Relaxed crystal structures

Li3UN3 (Pm-3m), relaxed in r2SCAN:
{"group": "Pm-3m", "cell": {"a": 4.359}, "sites": [["U", "1a", 0, 0, 0], ["N", "3d", 0.5, 0, 0], ["Li", "3c", 0, 0.5, 0.5]]}

Li2UON2 (P4/mmm), relaxed in r2SCAN:
{"group": "P4/mmm", "cell": {"a": 4.216, "c": 4.483}, "sites": [["U", "1a", 0, 0, 0], ["N", "2f", 0, 0.5, 0], ["O", "1b", 0, 0, 0.5], ["Li", "2e", 0, 0.5, 0.5]]}

Li12U3WN12 (Im-3m), relaxed in r2SCAN:
{"group": "Im-3m", "cell": {"a": 8.585}, "sites": [["W", "2a", 0, 0, 0], ["U", "6b", 0, 0.5, 0.5], ["N", "12e", 0.2395, 0, 0], ["N", "12d", 0.25, 0, 0.5], ["Li", "24h", 0, 0.2417, 0.2417]]}

LiBa2UO4N (P4/mmm), relaxed in r2SCAN:
{"group": "P4/mmm", "cell": {"a": 5.965, "c": 4.137}, "sites": [["U", "1a", 0, 0, 0], ["N", "1b", 0, 0, 0.5], ["Li", "1c", 0.5, 0.5, 0], ["Ba", "2e", 0, 0.5, 0.5], ["O", "4j", 0.2524, 0.2524, 0]]}

Li3MgUO4N (Cm), relaxed in r2SCAN:
{"group": "Im", "cell": {"a": 6.741, "b": 4.239, "c": 7.211, "beta": 93.31}, "sites": [["U", "2a", 0, 0, 0], ["N", "2a", 0.4955, 0, 0.5164], ["O", "2a", 0.3029, 0, 0.0698], ["O", "2a", 0.9202, 0, 0.2879], ["O", "2a", 0.6994, 0, 0.9228], ["O", "2a", 0.0942, 0, 0.723], ["Li", "2a", 0.1751, 0, 0.4433], ["Li", "2a", 0.5884, 0, 0.1882], ["Li", "2a", 0.8253, 0, 0.5841], ["Mg", "2a", 0.4096, 0, 0.8109]]}

LiBa2UO4N (Cmme), relaxed in r2SCAN:
{"group": "Cmme", "cell": {"a": 8.284, "b": 11.917, "c": 5.975}, "sites": [["Li", "4a", 0.25, 0, 0], ["Ba", "4d", 0, 0, 0.5], ["Ba", "4g", 0, 0.25, 0.0069], ["U", "4f", 0.25, 0.25, 0.5], ["O", "16o", 0.2319, 0.124, 0.2487], ["N", "4g", 0, 0.25, 0.534]]}

Li3UO3N (C2/m), relaxed in r2SCAN:
{"group": "C2/m", "cell": {"a": 9.981, "b": 4.226, "c": 9.852, "beta": 120.18}, "sites": [["U", "4i", 0.1059, 0, 0.209], ["N", "4i", 0.1036, 0.5, 0.2041], ["O", "4i", 0.1365, 0, 0.9982], ["O", "4i", 0.3347, 0, 0.3696], ["O", "4i", 0.0441, 0, 0.3756], ["Li", "4i", 0.1592, 0.5, 0.9983], ["Li", "4i", 0.3593, 0.5, 0.3936], ["Li", "4i", 0.0419, 0.5, 0.3986]]}

Li3UO3N (Immm), relaxed in r2SCAN:
{"group": "Immm", "cell": {"a": 4.497, "b": 4.246, "c": 8.679}, "sites": [["U", "2a", 0, 0, 0], ["O", "2b", 0.5, 0, 0], ["N", "2d", 0, 0.5, 0], ["Li", "2c", 0.5, 0.5, 0], ["O", "4i", 0, 0, 0.2297], ["Li", "4j", 0.5, 0, 0.2478]]}

Li3UO3N (Imm2), relaxed in r2SCAN:
{"group": "Imm2", "cell": {"a": 4.49, "b": 4.244, "c": 8.725}, "sites": [["U", "2a", 0, 0, 0], ["O", "2b", 0.5, 0, 0.0029], ["N", "2b", 0, 0.5, 0.0014], ["Li", "2a", 0.5, 0.5, 0.0205], ["O", "2a", 0, 0, 0.2275], ["O", "2a", 0, 0, 0.77], ["Li", "2b", 0.5, 0, 0.2496], ["Li", "2b", 0.5, 0, 0.7534]]}

Li4UO3NF (Cm), relaxed in r2SCAN:
{"group": "Im", "cell": {"a": 6.841, "b": 4.209, "c": 7.227, "beta": 91.54}, "sites": [["U", "2a", 0, 0, 0], ["N", "2a", 0.4972, 0, 0.513], ["O", "2a", 0.2882, 0, 0.0667], ["F", "2a", 0.9332, 0, 0.3222], ["O", "2a", 0.7074, 0, 0.9463], ["O", "2a", 0.0672, 0, 0.7195], ["Li", "2a", 0.1788, 0, 0.4733], ["Li", "2a", 0.5526, 0, 0.1846], ["Li", "2a", 0.8145, 0, 0.5838], ["Li", "2a", 0.4314, 0, 0.8328]]}

Li3UO3N (P63/mmc), relaxed in r2SCAN:
{"group": "P6_3/mmc", "cell": {"a": 7.15, "c": 4.196}, "sites": [["U", "2c", "1/3", "2/3", 0.25], ["N", "2d", "1/3", "2/3", 0.75], ["O", "6h", 0.1683, 0.3366, 0.25], ["Li", "6h", 0.8524, 0.7048, 0.25]]}

Li4UO2N2 (Im-3m), relaxed in HSE06:
{"group": "Im-3m", "cell": {"a": 8.584}, "sites": [["U", "6b", 0, 0.5, 0.5], ["O", "12e", 0.259, 0, 0], ["N", "12d", 0.25, 0, 0.5], ["Li", "24h", 0, 0.2326, 0.2326]]}

LiSr2UO4N (Cmme), relaxed in r2SCAN+U:
{"group": "Cmme", "cell": {"a": 8.251, "b": 11.418, "c": 5.803}, "sites": [["Li", "4a", 0.25, 0, 0], ["Sr", "4d", 0, 0, 0.5], ["Sr", "4g", 0, 0.25, 0.0289], ["U", "4f", 0.25, 0.25, 0.5], ["O", "16o", 0.1972, 0.1212, 0.25], ["N", "4g", 0, 0.25, 0.5918]]}

Li6MgU2O7N2 (C2/m), relaxed in r2SCAN:
{"group": "C2/m", "cell": {"a": 9.55, "b": 4.284, "c": 11.506, "beta": 128.48}, "sites": [["O", "2a", 0, 0, 0], ["Mg", "2b", 0, 0.5, 0], ["U", "4i", 0.0524, 0, 0.2309], ["N", "4i", 0.0487, 0.5, 0.2165], ["O", "4i", 0.0962, 0, 0.4304], ["O", "4i", 0.3177, 0, 0.3393], ["O", "4i", 0.7795, 0, 0.1092], ["Li", "4i", 0.0968, 0.5, 0.4486], ["Li", "4i", 0.3488, 0.5, 0.3678], ["Li", "4i", 0.7708, 0.5, 0.1064]]}
